Relaxed structures from a DFT study of the aqueous equilibrium [NbO(O2)2(H2O)2]⁻ + H2O2 ⇌ [Nb(O2)3(H2O)]⁻ + 2 H2O; ligand, in any protonation state: peroxide

They can include metastable forms and fragments. Learned potentials proposed many of the starting structures.

A dissolved species (2 H, 1 Nb and 7 O atoms, charge -1, singlet), relaxed in B3LYP-D4 in a continuum of water:
10
pbc="F F F"
Nb 0.006 0.421 -0.275
O -1.553 -0.555 -0.918
O -1.577 0.834 -1.435
O 0.079 2.32 0.359
O -0.159 1.337 1.442
O 1.259 0.833 -1.784
O 1.763 -0.2 -0.852
O 0.252 -1.332 1.079
H 0.377 -2.193 0.643
H -0.448 -1.464 1.742

A dissolved species (4 H, 1 Nb and 8 O atoms, charge -1, singlet), relaxed in B3LYP-D4 in a continuum of water:
13
pbc="F F F"
Nb -0.079 -0.329 0.438
O 0.613 0.768 1.997
O 0.898 2.159 1.711
O -0.032 -1.627 1.95
O -0.6 -2.206 0.735
O -1.727 0.724 0.341
O -0.651 1.479 -0.352
O 1.619 -0.295 -0.487
O -0.875 -1.036 -1.618
H 0.317 2.323 0.926
H 1.768 0.143 -1.339
H -0.382 -1.774 -2.014
H -0.87 -0.33 -2.287

A dissolved species (6 H, 1 Nb and 9 O atoms, charge -1, singlet), relaxed in B3LYP-D4 in a continuum of water:
16
pbc="F F F"
Nb -0.176 -0.514 -0.121
O 0.511 0.389 1.583
O 1.554 -0.254 2.346
O 0.773 -1.914 -1.173
O 1.459 -1.611 0.077
O -2.432 0.201 -2.039
O -1.294 -0.661 -1.84
O -1.423 -1.624 0.854
O 1.339 0.839 -1.299
O -1.135 1.252 -0.119
H -2.259 0.907 -1.364
H 1.775 0.444 2.987
H -1.352 -1.675 1.821
H -0.952 1.907 0.57
H 1.346 1.768 -1.019
H 2.265 0.546 -1.265

A dissolved species (4 H, 1 Nb and 8 O atoms, charge -1, singlet), relaxed in B3LYP-D4 in a continuum of water:
13
pbc="F F F"
Nb -0.318 0.215 -0.71
O 0.56 1.852 0.022
O 1.046 1.5 -1.329
O 1.308 -1.316 1.72
O 1.699 -0.69 0.484
O -0.448 -1.757 -0.958
O 0.314 -1.103 -2.039
O -0.995 -0.178 1.154
O -1.897 0.902 -1.518
H 0.357 -1.002 1.772
H 2.217 0.082 0.782
H -1.067 0.605 1.724
H -2.775 0.891 -1.103

A dissolved species (4 H, 1 Nb and 8 O atoms, charge -1, singlet), relaxed in B3LYP-D4 in a continuum of water:
13
pbc="F F F"
Nb 0.032 0.473 0.548
O 0.588 1.861 1.85
O 1.442 1.865 0.646
O -1.892 0.992 0.781
O -1.356 1.39 -0.542
O -0.139 -0.868 2.03
O 1.028 -1.137 1.156
O 1.126 0.255 -1.403
O -0.973 -1.291 -0.678
H 0.908 -0.57 -1.87
H 2.096 0.307 -1.368
H -1.897 -1.128 -0.927
H -0.965 -2.15 -0.224

A dissolved species (6 H, 1 Nb and 9 O atoms, charge -1, singlet), relaxed in B3LYP-D4 in a continuum of water:
16
pbc="F F F"
Nb -0.078 -0.176 -0.304
O 1.983 1.279 1.388
O 0.61 1.285 0.957
O -0.079 -2.052 -0.937
O -1.433 -1.585 -0.648
O -0.224 0.722 -2.07
O -1.502 1.247 -2.472
O 1.892 -0.261 -0.661
O 0.059 -1.248 1.711
O -1.774 0.87 0.132
H 2.398 0.714 0.686
H 2.275 -1.058 -1.057
H -0.464 -2.058 1.83
H -0.085 -0.704 2.503
H -1.972 1.289 -1.597
H -1.606 1.735 0.539

A dissolved species (6 H, 1 Nb and 9 O atoms, charge -1, singlet), relaxed in B3LYP-D4 in a continuum of water:
16
pbc="F F F"
Nb 0.479 -0.3 0.087
O -0.649 -1.46 -2.342
O -0.958 -0.35 -1.458
O 1.644 0.253 -1.414
O 2.327 0.489 -0.142
O 1.472 -2.01 0.231
O 0.023 -2.236 0.273
O 0.656 0.289 1.972
O -0.217 1.914 -0.155
O -1.678 -0.244 1.02
H -0.605 -2.215 -1.717
H 1.494 0.727 2.182
H 0.054 2.491 0.577
H 0.127 2.329 -0.963
H -1.861 0.537 1.568
H -2.31 -0.213 0.281

A dissolved species (2 H, 1 Nb and 7 O atoms, charge -1, singlet), relaxed in B3LYP-D4 in a continuum of water:
10
pbc="F F F"
Nb -0.575 0.298 0.356
O 1.071 -0.718 1.583
O -0.107 -1.49 1.19
O 1.22 0.123 -1.349
O 0.871 1.344 -0.62
O -2.119 -0.667 -0.46
O -1.835 0.615 -1.147
O -1.169 1.287 1.663
H 1.79 -1.077 1.024
H 0.853 0.284 -2.24

A dissolved species (4 H, 1 Nb and 8 O atoms, charge -1, singlet), relaxed in B3LYP-D4 in a continuum of water:
13
pbc="F F F"
Nb 0.009 0.678 -0.285
O 0.746 0.419 -2.086
O 0.358 -0.894 -1.536
O 2.173 -1.345 0.308
O 1.647 -0.056 0.679
O 0.55 2.562 -0.376
O 0.23 2.183 1.017
O -1.863 0.862 -0.722
O -0.894 -0.696 1.287
H 1.696 -1.505 -0.547
H -2.624 0.298 -0.521
H -0.29 -1.359 1.661
H -1.738 -1.148 1.12

A dissolved species (2 H, 1 Nb and 7 O atoms, charge -1, singlet), relaxed in B3LYP-D4 in a continuum of water:
10
pbc="F F F"
Nb -0.276 -0.559 -0.105
O -0.569 1.286 0.685
O 0.643 1.742 1.337
O 0.306 -1.118 1.672
O 0.414 -2.247 0.717
O -2.107 -0.173 -0.706
O -1.733 -1.581 -0.939
O 1.125 -0.16 -1.331
H 1.1 2.222 0.622
H 1.098 0.588 -1.953

A dissolved species (2 H, 1 Nb and 7 O atoms, charge -1, singlet), relaxed in B3LYP-D4 in a continuum of water:
10
pbc="F F F"
Nb -0.121 -0.177 0.768
O 1.579 0.829 0.313
O 0.597 1.792 -0.183
O -0.291 -2.125 1.107
O 1.101 -1.659 1.31
O -0.646 -0.744 -1.581
O -1.621 -0.255 -0.602
O -0.742 0.579 2.212
H 0.69 1.745 -1.156
H -0.547 0.014 -2.189

A dissolved species (6 H, 1 Nb and 9 O atoms, charge -1, singlet), relaxed in B3LYP-D4 in a continuum of water:
16
pbc="F F F"
Nb 0.286 -0.551 -0.03
O 1.174 0.097 1.652
O 0.377 0.374 2.809
O 1.8 -1.687 -0.581
O 0.768 -2.484 0.074
O -1.699 0.199 -2.182
O -0.743 -0.758 -1.729
O -1.166 -1.166 1.227
O 1.713 0.886 -1.052
O -0.729 1.252 -0.086
H -1.591 0.885 -1.454
H -0.405 -0.21 2.638
H -1.982 -0.647 1.162
H -1.268 1.497 0.68
H 2.18 0.584 -1.849
H 1.285 1.729 -1.279

A dissolved species with 12 outer waters (28 H, 1 Nb and 20 O atoms, charge -1, singlet), relaxed in B3LYP-D4 in a continuum of water:
49
pbc="F F F"
Nb 0.298 0.951 0.283
O 1.266 2.465 1.163
O 1.921 2.019 -0.075
O -1.446 1.957 0.558
O -0.996 1.973 -0.846
O 0.164 0.102 2.115
O 1.074 -0.653 1.24
O 1.088 0.096 -1.551
O -1.194 -0.666 -0.269
H 0.565 -0.586 -2.06
H 2.046 -0.195 -1.502
H -2.111 -0.491 0.068
H -0.957 -1.558 0.052
O -2.055 -1.433 2.731
H -2.741 -1.072 2.14
H -1.275 -0.855 2.549
O -2.219 0.573 -2.938
H -1.655 -0.226 -3.006
H -1.84 1.063 -2.173
O -0.776 -3.857 -1.518
H -1.69 -4.173 -1.574
H -0.648 -3.617 -0.57
O -0.37 -1.608 -2.999
H 0.035 -1.885 -3.835
H -0.545 -2.444 -2.49
O 3.648 -0.554 -1.274
H 3.787 -0.602 -0.297
H 3.88 -1.434 -1.607
O 3.452 1.932 2.843
H 2.614 2.145 2.375
H 3.667 1.035 2.513
O -4.67 0.121 -1.808
H -4.992 -0.764 -2.037
H -3.806 0.216 -2.285
O -3.556 0.159 0.711
H -3.021 0.984 0.717
H -4.056 0.171 -0.143
O 3.745 -0.552 1.506
H 2.757 -0.636 1.535
H 4.089 -1.346 1.944
O -0.326 -3.024 1.1
H 0.363 -2.329 1.213
H -1.031 -2.747 1.725
O 4.566 2.973 0.395
H 3.723 2.677 -0.001
H 4.428 2.738 1.335
O -1.427 4.529 1.496
H -2.345 4.822 1.403
H -1.425 3.605 1.149

A dissolved species with 12 outer waters (28 H, 1 Nb and 20 O atoms, charge -1, singlet), relaxed in B3LYP-D4 in a continuum of water:
49
pbc="F F F"
Nb -0.562 -0.038 0.855
O -0.39 1.932 0.944
O 0.59 1.363 0.016
O -2.577 0.216 0.794
O -2.027 -0.142 -0.519
O -0.651 -0.116 2.853
O 0.665 -0.565 2.356
O 0.679 -1.189 -0.528
O -1.086 -2.255 1.066
H 0.725 -2.136 -0.324
H 1.584 -0.902 -0.886
H -1.674 -2.602 0.344
H -1.514 -2.476 1.931
O -0.804 -2.584 -3.195
H -0.975 -1.611 -3.274
H 0.063 -2.641 -2.766
O 4.618 1.826 1.994
H 5.221 1.068 2.019
H 3.849 1.563 2.563
O -2.231 -2.317 3.533
H -3.086 -2.056 3.119
H -1.702 -1.488 3.528
O -4.375 -1.495 1.931
H -3.739 -0.919 1.438
H -4.562 -2.228 1.325
O 0.331 2.04 -2.658
H 1.267 2.221 -2.901
H 0.368 1.831 -1.698
O 3.01 -0.534 -1.453
H 2.963 -0.407 -2.413
H 3.201 0.368 -1.082
O -2.655 -2.76 -1.083
H -2.024 -2.873 -1.831
H -2.691 -1.782 -0.991
O 2.392 1.242 3.441
H 2.552 0.907 4.336
H 1.782 0.582 3.025
O 3.236 1.935 -0.356
H 2.306 1.858 -0.044
H 3.797 1.925 0.46
O -1.486 0.083 -3.299
H -0.756 0.742 -3.2
H -1.943 0.132 -2.438
O 3.05 2.674 -3.018
H 3.252 2.468 -2.077
H 3.566 2.032 -3.529
O -3.669 2.724 0.557
H -3.266 1.827 0.643
H -4.62 2.558 0.491

A dissolved species with 12 outer waters (26 H, 1 Nb and 19 O atoms, charge -1, singlet), relaxed in B3LYP-D4 in a continuum of water:
46
pbc="F F F"
Nb -0.858 0.788 0.094
O -2.535 0.363 -0.804
O -2.084 1.707 -1.213
O -1.131 2.268 1.421
O -0.953 0.947 2.045
O 0.738 1.771 -0.661
O 0.829 0.31 -0.803
O -0.808 -1.283 0.606
H -0.843 -1.975 -0.121
H -1.248 -1.642 1.442
O 1.253 2.679 -3.19
H 1.937 2.093 -3.547
H 1.105 2.364 -2.265
O -2.783 -1.639 -2.773
H -2.765 -0.888 -2.141
H -2.219 -1.33 -3.526
O 1.473 0.21 3.195
H 1.995 -0.097 2.411
H 0.638 0.553 2.804
O 2.618 2.593 3.915
H 2.383 2.776 4.838
H 2.239 1.698 3.727
O -1.007 -0.716 -4.667
H -1.112 0.243 -4.442
H -0.229 -1.003 -4.136
O -1.826 -2.161 2.837
H -1.046 -2.161 3.455
H -2.117 -3.085 2.789
O 2.822 -0.539 0.925
H 2.136 -0.282 0.265
H 2.904 -1.501 0.837
O -0.891 -2.97 -1.42
H -1.07 -3.91 -1.267
H -1.66 -2.611 -1.946
O 0.969 4.012 2.116
H 1.54 3.537 2.759
H 0.267 3.369 1.879
O -1.327 1.898 -3.879
H -0.4 2.209 -3.756
H -1.651 1.79 -2.955
O 0.36 -1.962 4.441
H 0.962 -2.718 4.365
H 0.838 -1.206 4.013
O 1.029 -1.543 -2.92
H 0.476 -2.186 -2.427
H 1.051 -0.769 -2.321

A dissolved species with 12 outer waters (26 H, 1 Nb and 19 O atoms, charge -1, singlet), relaxed in B3LYP-D4 in a continuum of water:
46
pbc="F F F"
Nb 1.546 0.181 -0.699
O -0.252 -0.293 -1.32
O 0.183 0.949 -1.982
O 1.902 2.065 -0.004
O 1.884 1.022 1.032
O 2.994 0.382 -2.051
O 2.944 -0.962 -1.435
O 1.292 -1.529 0.592
H 1.112 -2.433 0.193
H 0.625 -1.428 1.335
O -3.405 1.6 0.586
H -2.894 2.047 1.297
H -3.096 0.666 0.595
O 1.883 -3.242 -2.792
H 1.547 -3.645 -1.961
H 2.299 -2.412 -2.48
O 0.689 -3.917 -0.363
H -0.293 -3.853 -0.523
H 0.823 -4.649 0.258
O 4.508 2.957 -0.163
H 4.581 3.658 0.501
H 3.575 2.645 -0.096
O -0.546 -1.251 2.487
H -0.548 -1.893 3.213
H -0.34 -0.359 2.89
O -2.321 -0.995 0.375
H -1.662 -0.621 -0.249
H -1.797 -1.132 1.197
O 0.183 1.193 3.25
H 0.801 1.258 2.491
H -0.535 1.834 3.035
O -0.72 -2.253 -3.254
H 0.176 -2.661 -3.241
H -0.601 -1.473 -2.671
O -1.894 2.722 -1.484
H -2.469 2.284 -0.812
H -1.194 2.062 -1.692
O -0.185 3.87 0.368
H -0.806 3.582 -0.344
H 0.57 3.242 0.282
O -1.89 -3.471 -1.01
H -1.598 -3.103 -1.877
H -2.135 -2.677 -0.485
O -1.735 2.963 2.379
H -1.153 3.386 1.688
H -2.049 3.685 2.944
